Relaxed structures: P63/mcm Sc5Si3(0001) on Fm-3m NiSi2(111)

3 cells of Sc5Si3(0001) on 13 of NiSi2(111), with [10-10] along [3-41]; the film is strained by +0.4% and +0.4% in the plane and +0.0% along its normal. The learned potential PET-MAD placed the film on the substrate, for up to three pairs of terminations. DFT then relaxed up to 6 Å on each side of the interface, with the rest of the substrate held and the rest of the film rigid, and the same atoms of each slab alone.

The interface (52 Ni, 60 Sc and 140 Si atoms), relaxed in r2SCAN+rVV10:
252
Lattice="-3.8004 13.1649 0 -9.5009 -9.8737 0 0 0 35.84" pbc="T T F"
Si -9.504 -7.676 6.857
Si -7.604 -4.384 6.857
Si -9.504 -1.093 6.857
Si -5.704 -1.093 6.857
Si -1.903 -1.093 6.857
Si -11.404 2.198 6.857
Si -7.604 2.198 6.857
Si -3.803 2.198 6.857
Si -9.504 5.489 6.857
Si -5.704 5.489 6.857
Si -1.903 5.489 6.857
Si -7.604 8.78 6.857
Si -3.803 8.78 6.857
Ni -7.604 -6.578 7.617
Ni -9.505 -3.287 7.617
Ni -5.704 -3.287 7.617
Ni -11.405 0.004 7.617
Ni -7.604 0.004 7.617
Ni -3.804 0.004 7.617
Ni -0.004 0.004 7.617
Ni -9.505 3.296 7.617
Ni -5.704 3.296 7.617
Ni -1.904 3.296 7.617
Ni -7.604 6.587 7.617
Ni -3.804 6.587 7.617
Ni -5.704 9.878 7.617
Si -9.504 -5.481 8.338
Si -5.704 -5.481 8.338
Si -11.404 -2.189 8.338
Si -7.604 -2.189 8.338
Si -3.804 -2.189 8.338
Si -9.504 1.102 8.338
Si -5.704 1.102 8.338
Si -1.903 1.102 8.338
Si -11.404 4.393 8.338
Si -7.604 4.393 8.338
Si -3.804 4.393 8.338
Si -5.704 7.684 8.338
Si -3.804 10.976 8.338
Si -7.603 -6.581 9.905
Si -9.504 -3.29 9.905
Si -5.703 -3.29 9.905
Si -11.404 0.001 9.905
Si -7.603 0.001 9.905
Si -3.803 0.001 9.905
Si -0.003 0.001 9.905
Si -9.504 3.292 9.905
Si -5.703 3.292 9.905
Si -1.903 3.293 9.905
Si -7.603 6.584 9.905
Si -3.803 6.584 9.905
Si -5.703 9.875 9.905
Ni -9.504 -5.484 10.702
Ni -5.703 -5.484 10.702
Ni -11.404 -2.193 10.702
Ni -7.603 -2.193 10.702
Ni -3.803 -2.193 10.702
Ni -9.504 1.099 10.702
Ni -5.703 1.099 10.702
Ni -1.903 1.099 10.702
Ni -11.404 4.39 10.702
Ni -7.603 4.39 10.702
Ni -3.803 4.39 10.702
Ni -5.703 7.681 10.702
Ni -3.803 10.972 10.702
Si -9.503 -7.678 11.451
Si -7.603 -4.387 11.451
Si -9.503 -1.096 11.451
Si -5.703 -1.096 11.451
Si -1.902 -1.096 11.451
Si -11.403 2.196 11.451
Si -7.603 2.196 11.451
Si -3.802 2.196 11.451
Si -9.503 5.487 11.451
Si -5.703 5.487 11.451
Si -1.902 5.487 11.451
Si -7.603 8.778 11.451
Si -3.802 8.778 11.451
Si -9.48 -5.506 13.025
Si -5.712 -5.481 13.018
Si -11.399 -2.18 13.014
Si -7.617 -2.231 13.032
Si -3.822 -2.223 13.022
Si -5.716 1.048 13.012
Si -9.496 1.102 13.011
Si -1.907 1.054 13.033
Si -11.395 4.393 12.999
Si -7.604 4.398 13.009
Si -3.793 4.369 13.018
Si -5.712 7.686 13.031
Si -3.802 10.976 13.001
Ni -11.399 2.208 13.724
Ni -7.591 2.197 13.737
Ni -1.87 5.493 13.739
Ni -9.488 -7.715 13.764
Ni -7.603 -4.427 13.844
Ni -5.732 -1.158 13.808
Ni -9.506 -1.087 13.773
Ni -1.912 -1.146 13.791
Ni -3.832 2.142 13.765
Ni -9.516 5.507 13.758
Ni -5.698 5.476 13.757
Ni -7.634 8.763 13.819
Ni -3.798 8.806 13.76
Si -1.908 3.276 14.446
Si -9.5 3.319 14.507
Si -5.708 3.292 14.543
Si -3.787 6.59 14.482
Si -9.491 -3.277 14.602
Si -3.837 -0.075 14.587
Si -7.594 0.021 14.587
Si -11.393 0.058 14.556
Si -7.608 6.551 14.605
Si -5.728 9.809 14.623
Si -3.798 13.123 14.564
Si -7.617 -6.628 14.681
Si -5.739 -3.339 14.77
Si -9.555 -7.753 16.105
Si -1.936 -1.256 16.139
Si -9.441 -1.049 16.095
Si -3.855 2.102 16.102
Si -11.372 2.332 16.095
Si -7.561 2.258 16.086
Si -5.647 5.465 16.119
Si -1.87 5.453 16.089
Si -9.52 5.564 16.117
Si -3.786 8.817 16.099
Si -7.666 -4.465 16.208
Si -5.851 -1.206 16.19
Si -7.695 8.685 16.177
Ni -1.963 3.241 16.657
Ni -9.416 3.375 16.708
Ni -3.715 6.594 16.708
Ni -11.388 0.149 16.788
Ni -5.657 3.304 16.834
Ni -3.891 13.04 16.824
Ni -9.515 -3.279 16.898
Ni -3.857 -0.184 16.852
Ni -7.615 0.129 16.852
Ni -7.507 6.493 16.86
Ni -5.732 9.693 16.939
Ni -7.758 -6.659 17.025
Ni -5.78 -3.403 17.163
Si -11.374 -2.019 17.416
Si -1.993 1.056 17.376
Si -5.658 1.196 17.646
Si -9.473 1.361 17.569
Si -3.778 4.372 17.623
Si -9.672 -5.494 17.684
Si -3.932 10.875 17.718
Si -3.672 -2.336 17.818
Si -7.463 4.327 17.772
Si -5.48 7.463 17.782
Si -8.536 -8.598 18.302
Si -6.514 -5.331 18.401
Si -7.83 -3.175 18.478
Sc -9.349 -0.85 18.826
Sc -9.816 5.038 18.754
Sc -5.679 -1.049 18.931
Sc -7.734 8.189 18.895
Sc -1.907 2.916 19.247
Sc -3.004 6.487 19.238
Sc -11.582 2.086 19.261
Sc -2.04 -0.408 19.575
Sc -4.901 9.431 20.02
Sc -6.859 1.668 20.196
Si -5.544 6.728 20.348
Sc -8.666 -5.952 20.368
Si -3.652 -2.639 20.399
Si -11.69 -0.854 20.36
Si -4.116 1.462 20.366
Si -9.479 -8.662 20.501
Si -9.259 2.876 20.614
Sc -4.48 4.147 20.578
Sc -6.38 -3.498 20.735
Sc -7.612 4.996 20.699
Si -9.654 6.976 20.712
Sc -9.614 -2.865 20.922
Si -7.503 -0.927 21.019
Si -1.811 4.885 21.103
Sc -9.75 0.43 21.813
Sc -10.83 4.626 21.846
Sc -4.851 -0.679 21.881
Sc -7.422 8.094 21.903
Sc -1.994 2.272 21.989
Sc -3.27 7.113 21.989
Si -7.128 0.528 23.095
Sc -4.966 2.293 23.343
Sc -8.208 3.082 23.314
Si -3.296 4.496 23.255
Si -8.576 5.82 23.314
Si -8.975 -7.113 23.386
Sc -6.851 -5.397 23.391
Si -5.21 -3.18 23.39
Sc -0.149 0.03 23.419
Sc -10.045 -4.604 23.547
Sc -2.522 -2.386 23.468
Sc -7.766 -2.192 23.539
Si -10.482 -1.886 23.47
Si -10.931 2.314 23.501
Sc -5.86 5.526 23.452
Si -5.185 8.323 23.523
Sc -3.002 9.951 23.479
Si -2.885 0.289 23.589
Sc -5.068 -0.755 24.875
Sc -9.501 0.346 24.874
Sc -1.9 2.54 24.874
Sc -10.768 4.73 24.875
Sc -3.168 6.924 24.875
Sc -7.601 8.025 24.874
Si -9.391 -8.715 26.314
Si -6 -6.193 26.307
Sc -8.704 -5.938 26.289
Sc -6.36 -3.502 26.289
Sc -9.642 -2.689 26.289
Si -3.612 -2.709 26.313
Si -7.491 -1.036 26.314
Si -11.701 -0.708 26.307
Sc -2.041 -0.495 26.289
Si -4.1 1.487 26.307
Sc -6.804 1.742 26.289
Sc -12.061 1.984 26.289
Si -9.313 2.776 26.313
Sc -4.46 4.178 26.289
Sc -7.742 4.991 26.289
Si -1.712 4.97 26.313
Si -5.591 6.644 26.314
Sc -4.904 9.421 26.289
Sc -5.064 -0.754 27.877
Sc -9.502 0.343 27.876
Sc -1.902 2.538 27.876
Sc -10.765 4.731 27.877
Sc -3.164 6.926 27.877
Sc -7.602 8.023 27.876
Si -8.948 -6.941 29.017
Sc -6.739 -5.481 29.048
Si -5.368 -3.214 29.024
Si -10.38 -1.979 29.025
Si -2.78 0.215 29.025
Si -7.048 0.739 29.017
Sc -4.839 2.198 29.048
Si -11.069 2.271 29.024
Si -3.468 4.465 29.024
Si -8.48 5.701 29.025
Si -5.148 8.418 29.017
Sc -2.938 9.878 29.048
Sc -10.229 -4.621 29.055
Sc -2.628 -2.427 29.055
Sc -7.735 -2.03 29.056
Sc -0.135 0.164 29.056
Sc -8.329 3.058 29.055
Sc -5.835 5.649 29.056

The strained slab of P63/mcm Sc5Si3(0001) alone (60 Sc and 36 Si atoms), relaxed in r2SCAN+rVV10:
96
Lattice="-3.8004 13.1649 0 -9.5009 -9.8737 0 0 0 23.04" pbc="T T F"
Sc -5.11 -0.788 6.511
Sc -9.547 0.308 6.511
Sc -1.946 2.504 6.511
Sc -10.811 4.699 6.511
Sc -3.209 6.892 6.512
Sc -7.647 7.989 6.511
Si -9.43 -8.73 7.802
Si -6.033 -6.239 7.8
Si -3.672 -2.748 7.799
Si -7.529 -1.051 7.803
Si -11.733 -0.753 7.8
Si -4.133 1.441 7.798
Si -9.373 2.737 7.797
Si -1.772 4.931 7.799
Si -5.629 6.629 7.802
Sc -8.761 -6.027 8.146
Sc -6.348 -3.52 8.143
Sc -9.726 -2.684 8.143
Sc -2.126 -0.49 8.142
Sc -6.861 1.653 8.145
Sc -12.048 1.966 8.143
Sc -4.447 4.16 8.142
Sc -7.826 4.996 8.142
Sc -4.96 9.332 8.146
Sc -5.111 -0.788 9.369
Sc -9.546 0.31 9.369
Sc -1.946 2.503 9.369
Sc -10.812 4.697 9.369
Sc -3.211 6.891 9.369
Sc -7.646 7.989 9.369
Si -9.025 -7.095 10.839
Si -5.294 -3.217 10.84
Si -10.517 -1.924 10.841
Si -2.917 0.27 10.841
Si -7.125 0.585 10.84
Si -10.995 2.269 10.84
Si -3.394 4.463 10.84
Si -8.617 5.755 10.841
Si -5.225 8.264 10.84
Sc -6.885 -5.421 10.886
Sc -10.137 -4.615 10.886
Sc -2.537 -2.421 10.887
Sc -7.815 -2.203 10.885
Sc -0.214 -0.009 10.884
Sc -4.984 2.259 10.887
Sc -8.237 3.064 10.887
Sc -5.915 5.476 10.884
Sc -3.084 9.938 10.886
Sc -5.112 -0.791 12.31
Sc -9.546 0.31 12.309
Sc -1.945 2.504 12.309
Sc -10.813 4.694 12.31
Sc -3.212 6.888 12.31
Sc -7.645 7.989 12.309
Si -9.436 -8.751 13.749
Si -6.045 -6.229 13.741
Sc -8.748 -5.974 13.723
Sc -6.405 -3.538 13.724
Sc -9.687 -2.725 13.724
Si -3.657 -2.745 13.748
Si -7.536 -1.072 13.749
Si -11.745 -0.743 13.741
Sc -2.086 -0.531 13.724
Si -4.145 1.451 13.741
Sc -6.848 1.706 13.723
Sc -12.105 1.948 13.724
Si -9.357 2.74 13.748
Sc -4.505 4.142 13.724
Si -1.757 4.934 13.748
Sc -7.786 4.955 13.724
Si -5.635 6.608 13.749
Sc -4.948 9.385 13.723
Sc -5.109 -0.79 15.311
Sc -9.547 0.308 15.311
Sc -1.946 2.502 15.311
Sc -10.81 4.696 15.311
Sc -3.209 6.89 15.311
Sc -7.647 7.987 15.311
Si -8.993 -6.977 16.452
Sc -6.783 -5.517 16.483
Sc -10.274 -4.657 16.49
Si -5.413 -3.25 16.459
Sc -2.673 -2.463 16.49
Sc -7.78 -2.066 16.491
Si -10.425 -2.015 16.46
Sc -0.179 0.128 16.491
Si -2.824 0.179 16.46
Si -7.093 0.703 16.452
Si -11.113 2.236 16.459
Sc -4.883 2.162 16.483
Sc -8.374 3.022 16.49
Si -3.512 4.43 16.459
Sc -5.88 5.613 16.491
Si -8.525 5.665 16.46
Si -5.193 8.382 16.452
Sc -2.983 9.842 16.483

The interface (52 Ni, 60 Sc and 140 Si atoms), relaxed in r2SCAN+rVV10:
252
Lattice="-3.8004 13.1649 0 -9.5009 -9.8737 0 0 0 38.4" pbc="T T F"
Si -9.504 -7.676 7.553
Si -7.604 -4.384 7.553
Si -9.504 -1.093 7.553
Si -5.704 -1.093 7.553
Si -1.903 -1.093 7.553
Si -11.404 2.198 7.553
Si -7.604 2.198 7.553
Si -3.803 2.198 7.553
Si -9.504 5.489 7.553
Si -5.704 5.489 7.553
Si -1.903 5.489 7.553
Si -7.604 8.78 7.553
Si -3.803 8.78 7.553
Ni -7.604 -6.578 8.313
Ni -9.505 -3.287 8.313
Ni -5.704 -3.287 8.313
Ni -11.405 0.004 8.313
Ni -7.604 0.004 8.313
Ni -3.804 0.004 8.313
Ni -0.004 0.004 8.313
Ni -9.505 3.296 8.313
Ni -5.704 3.296 8.313
Ni -1.904 3.296 8.313
Ni -7.604 6.587 8.313
Ni -3.804 6.587 8.313
Ni -5.704 9.878 8.313
Si -9.504 -5.481 9.033
Si -5.704 -5.481 9.033
Si -11.404 -2.189 9.033
Si -7.604 -2.189 9.033
Si -3.804 -2.189 9.033
Si -9.504 1.102 9.033
Si -5.704 1.102 9.033
Si -1.903 1.102 9.033
Si -11.404 4.393 9.033
Si -7.604 4.393 9.033
Si -3.804 4.393 9.033
Si -5.704 7.684 9.033
Si -3.804 10.976 9.033
Si -7.603 -6.581 10.601
Si -9.504 -3.29 10.601
Si -5.703 -3.29 10.601
Si -11.404 0.001 10.601
Si -7.603 0.001 10.601
Si -3.803 0.001 10.601
Si -0.003 0.001 10.601
Si -9.504 3.292 10.601
Si -5.703 3.292 10.601
Si -1.903 3.293 10.601
Si -7.603 6.584 10.601
Si -3.803 6.584 10.601
Si -5.703 9.875 10.601
Ni -9.504 -5.484 11.397
Ni -5.703 -5.484 11.397
Ni -11.404 -2.193 11.397
Ni -7.603 -2.193 11.397
Ni -3.803 -2.193 11.397
Ni -9.504 1.099 11.397
Ni -5.703 1.099 11.397
Ni -1.903 1.099 11.397
Ni -11.404 4.39 11.397
Ni -7.603 4.39 11.397
Ni -3.803 4.39 11.397
Ni -5.703 7.681 11.397
Ni -3.803 10.972 11.397
Si -9.503 -7.678 12.147
Si -7.603 -4.387 12.147
Si -9.503 -1.096 12.147
Si -5.703 -1.096 12.147
Si -1.902 -1.096 12.147
Si -11.403 2.196 12.147
Si -7.603 2.196 12.147
Si -3.802 2.196 12.147
Si -9.503 5.487 12.147
Si -5.703 5.487 12.147
Si -1.902 5.487 12.147
Si -7.603 8.778 12.147
Si -3.802 8.778 12.147
Si -9.493 -5.477 13.707
Si -5.676 -5.502 13.72
Si -11.416 -2.202 13.709
Si -7.604 -2.19 13.712
Si -3.798 -2.2 13.726
Si -9.509 1.09 13.7
Si -5.719 1.076 13.72
Si -1.886 1.088 13.712
Si -11.392 4.392 13.7
Si -7.59 4.373 13.699
Si -3.788 4.368 13.708
Si -5.705 7.664 13.714
Si -3.798 10.99 13.721
Ni -7.578 -4.383 14.433
Ni -3.799 2.16 14.432
Ni -3.821 8.786 14.435
Ni -9.489 -7.658 14.469
Ni -9.531 -1.11 14.47
Ni -5.712 -1.111 14.508
Ni -1.898 -1.092 14.509
Ni -11.379 2.218 14.462
Ni -7.635 2.19 14.46
Ni -9.482 5.447 14.46
Ni -5.677 5.456 14.47
Ni -1.899 5.478 14.483
Ni -7.588 8.762 14.509
Si -7.562 -6.578 15.223
Si -9.482 -3.31 15.238
Si -11.43 0.019 15.225
Si -5.707 3.244 15.223
Si -1.918 3.272 15.24
Si -3.799 6.597 15.24
Si -9.485 -9.847 15.265
Si -5.685 -3.307 15.303
Si -7.638 -0.012 15.262
Si -3.815 -0.018 15.304
Si -7.577 6.545 15.265
Si -5.702 9.883 15.306
Si -9.498 3.285 15.377
Si -7.56 -4.35 16.745
Si -3.772 2.13 16.745
Si -3.853 8.776 16.748
Si -9.469 -7.609 16.829
Si -9.579 -1.12 16.83
Si -11.39 2.242 16.822
Si -7.644 2.164 16.82
Si -9.45 5.448 16.822
Si -5.641 5.413 16.831
Si -1.896 5.476 16.84
Si -5.719 -1.146 16.879
Si -1.919 -1.064 16.881
Si -7.547 8.769 16.88
Ni -9.445 -9.759 17.527
Ni -7.488 -6.521 17.453
Ni -9.444 -3.325 17.501
Ni -7.726 -0.027 17.524
Ni -11.509 0.052 17.456
Ni -5.688 3.155 17.452
Ni -1.945 3.25 17.503
Ni -7.513 6.473 17.526
Ni -3.8 6.633 17.504
Ni -5.675 -3.309 17.609
Ni -3.813 -0.02 17.609
Ni -5.696 9.886 17.613
Ni -9.492 3.284 17.759
Si -9.626 -5.558 18.298
Si -11.276 -2.28 18.301
Si -3.787 4.525 18.302
Si -5.398 -5.502 18.382
Si -7.602 -2.172 18.407
Si -5.857 0.841 18.378
Si -9.678 0.975 18.399
Si -1.866 1.079 18.412
Si -7.401 4.278 18.402
Si -11.404 4.598 18.401
Si -5.719 7.652 18.411
Si -3.937 11.228 18.385
Si -3.797 -2.199 18.529
Sc -7.557 -4.711 19.502
Sc -4.094 2.308 19.501
Sc -3.546 8.964 19.502
Sc -7.862 1.874 20.101
Sc -11.537 2.56 20.083
Sc -9.104 5.407 20.083
Si -7.95 -7.758 20.796
Sc -5.681 -2.665 20.763
Sc -3.258 -0.341 20.764
Si -5.909 0.095 20.839
Si -10.21 0.27 20.795
Si -6.534 4.172 20.793
Si -8.529 7.988 20.845
Sc -6.257 9.564 20.768
Si -4.556 11.642 20.843
Sc -10.031 -5.83 21.117
Sc -10.84 -2.495 21.118
Sc -3.823 5.011 21.117
Si -8.356 -3.505 21.619
Si -2.647 2.394 21.619
Si -4.191 7.667 21.619
Sc -8.176 -0.845 22.193
Sc -0.432 0.912 22.191
Sc -6.584 6.49 22.192
Sc -6.913 -5.713 22.334
Sc -5.278 2.249 22.335
Sc -3.004 10.018 22.336
Si -6.846 -3.059 23.582
Si -3.017 0.867 23.582
Si -5.331 8.752 23.583
Sc -4.271 -4.082 23.719
Sc -1.938 -1.673 23.717
Sc -5.189 -0.855 23.722
Si -9.148 -6.594 23.825
Si -10.62 -1.348 23.826
Sc -9.965 1.384 23.812
Sc -7.622 3.828 23.814
Sc -10.911 4.636 23.813
Si -4.928 4.63 23.826
Si -7.262 1.134 23.918
Si -12.479 2.42 23.921
Si -8.756 6.292 23.921
Sc -9.57 -3.873 23.978
Sc -2.359 3.629 23.979
Sc -3.267 6.801 23.979
Sc -6.965 -5.494 25.265
Sc -8.232 -1.103 25.266
Sc -0.631 1.091 25.266
Sc -5.065 2.186 25.265
Sc -6.332 6.576 25.266
Sc -3.164 9.865 25.265
Si -7.912 -7.719 26.703
Sc -10.002 -5.747 26.674
Si -8.419 -3.564 26.699
Sc -5.667 -2.738 26.672
Sc -10.929 -2.511 26.672
Sc -3.328 -0.316 26.672
Si -6.012 -0.04 26.703
Si -10.267 0.287 26.702
Sc -8.102 1.933 26.674
Si -2.666 2.481 26.702
Sc -11.368 2.748 26.672
Si -6.519 4.116 26.699
Sc -3.767 4.942 26.672
Sc -9.029 5.169 26.672
Si -4.112 7.64 26.703
Si -8.367 7.967 26.702
Sc -6.202 9.612 26.674
Si -4.618 11.795 26.699
Sc -8.233 -1.108 28.08
Sc -0.633 1.086 28.08
Sc -6.333 6.571 28.08
Sc -6.965 -5.492 28.292
Sc -5.065 2.188 28.292
Sc -3.165 9.868 28.292
Sc -4.305 -4.118 29.398
Sc -9.487 -3.879 29.394
Sc -1.886 -1.684 29.394
Sc -5.205 -0.805 29.391
Sc -10.005 1.368 29.398
Sc -2.405 3.562 29.398
Sc -7.587 3.801 29.394
Sc -10.906 4.68 29.391
Sc -3.305 6.874 29.391
Si -9.236 -6.608 29.584
Si -6.79 -2.972 29.595
Si -10.566 -1.421 29.59
Si -2.965 0.774 29.59
Si -7.336 1.071 29.584
Si -12.49 2.513 29.595
Si -4.889 4.708 29.595
Si -8.666 6.259 29.59
Si -5.435 8.751 29.584
Sc -8.236 -1.103 30.92
Sc -0.635 1.091 30.92
Sc -6.335 6.576 30.92

The strained slab of P63/mcm Sc5Si3(0001) alone (60 Sc and 36 Si atoms), relaxed in r2SCAN+rVV10:
96
Lattice="-3.8004 13.1649 0 -9.5009 -9.8737 0 0 0 25.6" pbc="T T F"
Sc -6.972 -5.499 7.114
Sc -5.072 2.181 7.114
Sc -3.172 9.86 7.114
Si -7.87 -7.689 8.433
Si -8.421 -3.626 8.431
Si -5.97 -0.01 8.433
Si -10.327 0.306 8.434
Si -2.726 2.501 8.433
Si -6.521 4.054 8.431
Si -4.07 7.67 8.433
Si -8.427 7.986 8.433
Si -4.621 11.733 8.431
Sc -9.976 -5.817 8.661
Sc -5.748 -2.738 8.659
Sc -10.896 -2.456 8.661
Sc -3.295 -0.262 8.661
Sc -8.076 1.863 8.661
Sc -11.449 2.748 8.659
Sc -3.848 4.942 8.659
Sc -8.996 5.224 8.661
Sc -6.176 9.542 8.661
Sc -8.239 -1.11 9.776
Sc -0.639 1.084 9.776
Sc -6.339 6.57 9.776
Sc -6.974 -5.498 9.962
Sc -5.074 2.181 9.962
Sc -3.174 9.861 9.962
Si -9.184 -6.574 11.345
Si -6.798 -3.047 11.348
Si -10.637 -1.391 11.346
Si -3.036 0.803 11.346
Si -7.284 1.106 11.345
Si -12.499 2.439 11.348
Si -4.898 4.633 11.348
Si -8.737 6.288 11.346
Si -5.384 8.785 11.345
Sc -4.279 -4.09 11.377
Sc -9.538 -3.869 11.378
Sc -1.938 -1.675 11.378
Sc -5.202 -0.857 11.376
Sc -9.979 1.395 11.377
Sc -2.379 3.589 11.377
Sc -7.638 3.81 11.378
Sc -10.903 4.629 11.376
Sc -3.302 6.823 11.376
Sc -6.973 -5.499 12.805
Sc -8.239 -1.109 12.807
Sc -0.639 1.085 12.807
Sc -5.072 2.18 12.805
Sc -6.339 6.571 12.807
Sc -3.172 9.86 12.805
Si -7.92 -7.725 14.244
Sc -10.01 -5.752 14.215
Si -8.427 -3.569 14.239
Sc -5.675 -2.743 14.213
Sc -10.937 -2.516 14.213
Sc -3.336 -0.322 14.213
Si -6.02 -0.045 14.244
Si -10.275 0.282 14.242
Sc -8.11 1.927 14.215
Si -2.674 2.476 14.242
Sc -11.376 2.742 14.213
Si -6.526 4.11 14.239
Sc -3.775 4.936 14.213
Sc -9.037 5.164 14.213
Si -4.12 7.635 14.244
Si -8.375 7.961 14.242
Sc -6.21 9.607 14.215
Si -4.626 11.79 14.239
Sc -8.241 -1.114 15.621
Sc -0.64 1.081 15.621
Sc -6.341 6.566 15.621
Sc -6.973 -5.497 15.833
Sc -5.073 2.183 15.833
Sc -3.172 9.862 15.833
Sc -4.313 -4.123 16.939
Sc -9.495 -3.884 16.934
Sc -1.894 -1.69 16.934
Sc -5.213 -0.811 16.932
Sc -10.013 1.363 16.939
Sc -2.412 3.557 16.939
Sc -7.594 3.796 16.934
Sc -10.914 4.675 16.932
Sc -3.313 6.869 16.932
Si -9.243 -6.614 17.125
Si -6.798 -2.977 17.135
Si -10.574 -1.426 17.131
Si -2.973 0.768 17.131
Si -7.343 1.066 17.125
Si -12.498 2.508 17.135
Si -4.897 4.702 17.135
Si -8.674 6.253 17.131
Si -5.443 8.745 17.125
Sc -8.243 -1.108 18.46
Sc -0.643 1.086 18.46
Sc -6.343 6.571 18.46
